Relaxed structures: I4/mmm In(101) on P63/mmc Ru2B3(10-10)

8 cells of In(101) on 2 of Ru2B3(10-10), with [10-1] along [1-210]; the film is strained by +0.9% and −3.5% in the plane and +2.5% along its normal. The learned potential PET-MAD placed the film on the substrate, for up to three pairs of terminations. DFT then relaxed up to 6 Å on each side of the interface, with the rest of the substrate held and the rest of the film rigid, and the same atoms of each slab alone.

The interface (B60In40Ru40), relaxed in r2SCAN+rVV10:
140
Lattice="5.814 0 0 0 12.7603 0 0 0 38.4" pbc="T T F"
B 0 6.754 7.24
B 2.907 6.754 7.24
B 0.002 12.387 7.242
B 2.909 12.387 7.242
Ru 0 1.749 7.272
Ru 2.907 1.749 7.272
Ru 0 4.63 7.269
Ru 2.907 4.63 7.269
B 0.003 9.571 7.26
B 2.91 9.571 7.26
B 1.455 3.19 7.809
B 4.362 3.19 7.809
B 1.455 0.349 7.884
B 4.362 0.349 7.884
B 1.454 6.03 7.884
B 4.361 6.03 7.884
Ru 1.456 8.182 7.954
Ru 4.363 8.182 7.954
Ru 1.454 10.957 7.956
Ru 4.361 10.957 7.956
Ru 1.453 1.782 9.648
Ru 4.36 1.782 9.648
Ru 1.453 4.598 9.647
Ru 4.36 4.598 9.647
B 1.453 6.778 9.629
B 4.36 6.778 9.629
B 1.454 12.365 9.63
B 4.361 12.365 9.63
B 1.454 9.569 9.661
B 4.361 9.569 9.661
B 0.001 0.384 10.469
B 2.908 0.384 10.469
B 0 3.191 10.473
B 2.907 3.191 10.473
B 0 5.998 10.469
B 2.907 5.998 10.469
Ru 0.001 8.17 10.493
Ru 2.908 8.17 10.493
Ru 0 10.968 10.493
Ru 2.907 10.968 10.493
Ru 0 1.786 12.148
Ru 2.907 1.786 12.148
Ru 0 4.594 12.148
Ru 2.907 4.594 12.148
B 0 6.772 12.148
B 2.907 6.772 12.148
B 0 9.57 12.148
B 2.907 9.57 12.148
B 0 12.368 12.148
B 2.907 12.368 12.148
B 1.454 0.392 12.987
B 4.361 0.392 12.987
B 1.454 3.19 12.987
B 4.361 3.19 12.987
B 1.454 5.988 12.987
B 4.361 5.988 12.987
Ru 1.454 8.166 12.987
Ru 4.361 8.166 12.987
Ru 1.454 10.974 12.987
Ru 4.361 10.974 12.987
Ru 1.455 1.791 14.655
Ru 4.362 1.791 14.655
Ru 1.455 4.591 14.657
Ru 4.362 4.591 14.657
B 1.456 6.771 14.665
B 4.361 6.771 14.665
B 1.462 9.569 14.669
B 4.355 9.569 14.67
B 1.457 12.37 14.663
B 4.36 12.37 14.663
B 0.002 0.399 15.496
B 2.909 0.393 15.505
B 0.002 3.191 15.498
B 2.909 3.193 15.483
B 0.002 5.98 15.505
B 2.909 5.989 15.508
Ru 0.002 8.165 15.484
Ru 2.909 8.166 15.501
Ru 0.002 10.973 15.481
Ru 2.909 10.976 15.499
Ru 0.004 1.796 17.193
Ru 2.911 1.806 17.196
Ru 0.004 4.569 17.203
Ru 2.911 4.584 17.2
B 0.005 6.757 17.18
B 2.911 6.764 17.213
B 0.005 9.57 17.206
B 2.91 9.573 17.247
B 0.005 12.375 17.167
B 2.91 12.384 17.21
B 1.456 0.407 17.913
B 4.367 0.405 17.907
B 1.456 5.975 17.925
B 4.366 5.977 17.924
Ru 1.445 8.121 17.996
Ru 4.377 8.122 17.991
Ru 1.448 11.025 17.993
Ru 4.375 11.025 17.988
B 1.49 3.188 18.103
B 4.333 3.187 18.102
In 2.906 1.786 20.031
In 0.004 3.285 20.04
In 2.903 4.811 20.039
In 0.005 9.615 20.017
In 0.01 0.034 20.057
In 0.006 6.469 20.09
In 2.919 8.079 20.338
In 2.921 11.361 20.335
In 0.002 9.733 22.968
In 5.791 0.139 23.064
In 2.873 1.754 23.105
In 5.769 3.352 23.082
In 2.876 4.956 23.101
In 5.787 6.568 23.084
In 2.885 8.141 23.204
In 2.882 11.331 23.209
In 3.275 0.13 25.886
In 0.368 1.725 25.886
In 3.275 3.32 25.886
In 0.368 4.915 25.886
In 3.275 6.51 25.886
In 0.368 8.105 25.886
In 3.275 9.7 25.886
In 0.368 11.295 25.886
In 1.382 0.117 28.578
In 4.289 1.712 28.578
In 1.382 3.307 28.578
In 4.289 4.902 28.578
In 1.382 6.497 28.578
In 4.289 8.092 28.578
In 1.382 9.687 28.578
In 4.289 11.282 28.578
In 5.316 0.117 31.315
In 2.409 1.712 31.315
In 5.316 3.308 31.315
In 2.409 4.903 31.315
In 5.316 6.498 31.315
In 2.409 8.093 31.315
In 5.316 9.688 31.315
In 2.409 11.283 31.315

The strained slab of I4/mmm In(101) alone (In40), relaxed in r2SCAN+rVV10:
40
Lattice="5.814 0 0 0 12.7603 0 0 0 24" pbc="T T F"
In 1.856 0.192 6.455
In 4.763 1.785 6.455
In 1.857 3.382 6.456
In 4.766 4.975 6.456
In 1.86 6.572 6.457
In 4.767 8.165 6.456
In 1.859 9.762 6.455
In 4.765 11.355 6.456
In 0.126 0.17 9.261
In 3.03 1.768 9.261
In 0.121 3.36 9.261
In 3.027 4.958 9.261
In 0.121 6.55 9.261
In 3.031 8.148 9.261
In 0.127 9.74 9.261
In 3.034 11.338 9.261
In 4.009 0.181 12.001
In 1.102 1.776 12.001
In 4.009 3.371 12.001
In 1.102 4.966 12.001
In 4.009 6.561 12.001
In 1.102 8.156 12.001
In 4.009 9.751 12.001
In 1.102 11.346 12.001
In 2.116 0.168 14.693
In 5.024 1.763 14.693
In 2.116 3.358 14.693
In 5.024 4.953 14.693
In 2.116 6.548 14.693
In 5.024 8.143 14.693
In 2.116 9.738 14.693
In 5.024 11.333 14.693
In 0.237 0.168 17.43
In 3.144 1.763 17.43
In 0.237 3.358 17.43
In 3.144 4.954 17.43
In 0.237 6.548 17.43
In 3.144 8.143 17.43
In 0.237 9.739 17.43
In 3.144 11.334 17.43
